Relaxed surfaces of Tl3S2Ta (P-6m2)

Miller indices refer to the conventional cell with roughly a = 3.3 Å, c = 29.5 Å. A slab's termination, or an adsorbate's site, needn't be the most stable one. Unless it was free, the lattice is the bulk crystal's, which may come from another functional.

A (0001) slab (4 S, 2 Ta and 6 Tl atoms), relaxed in r2SCAN+rVV10 with the first 8 atoms held:
12
Lattice="3.3494 0 0 -1.6747 2.9006 0 0 0 41.5793" pbc="T T F"
Tl 0 0 13.169
Tl 0 1.934 16.176
S 0 1.934 19.069
Ta 0 0 20.606
S 0 1.934 22.144
Tl 0 1.934 25.153
S 0 1.934 28.161
Ta 0 0 29.699
Tl 0 0 7.507
Tl 0 1.934 10.37
S 0 1.934 31.244
Tl 0 1.934 34.056

A (0001) slab (4 S, 2 Ta and 6 Tl atoms), relaxed in r2SCAN+rVV10 with the first 7 atoms held:
12
Lattice="3.3494 0 0 -1.6747 2.9006 0 0 0 41.5773" pbc="T T F"
Ta 0 0 11.997
S 0 1.934 13.534
Tl 0 1.934 16.427
Tl 0 0 19.433
Tl 0 1.934 22.293
Tl 0 0 25.153
Tl 0 1.934 28.159
Tl 0 1.934 7.635
S 0 1.934 10.452
S 0 1.934 31.039
Ta 0 0 32.586
S 0 1.934 34.114
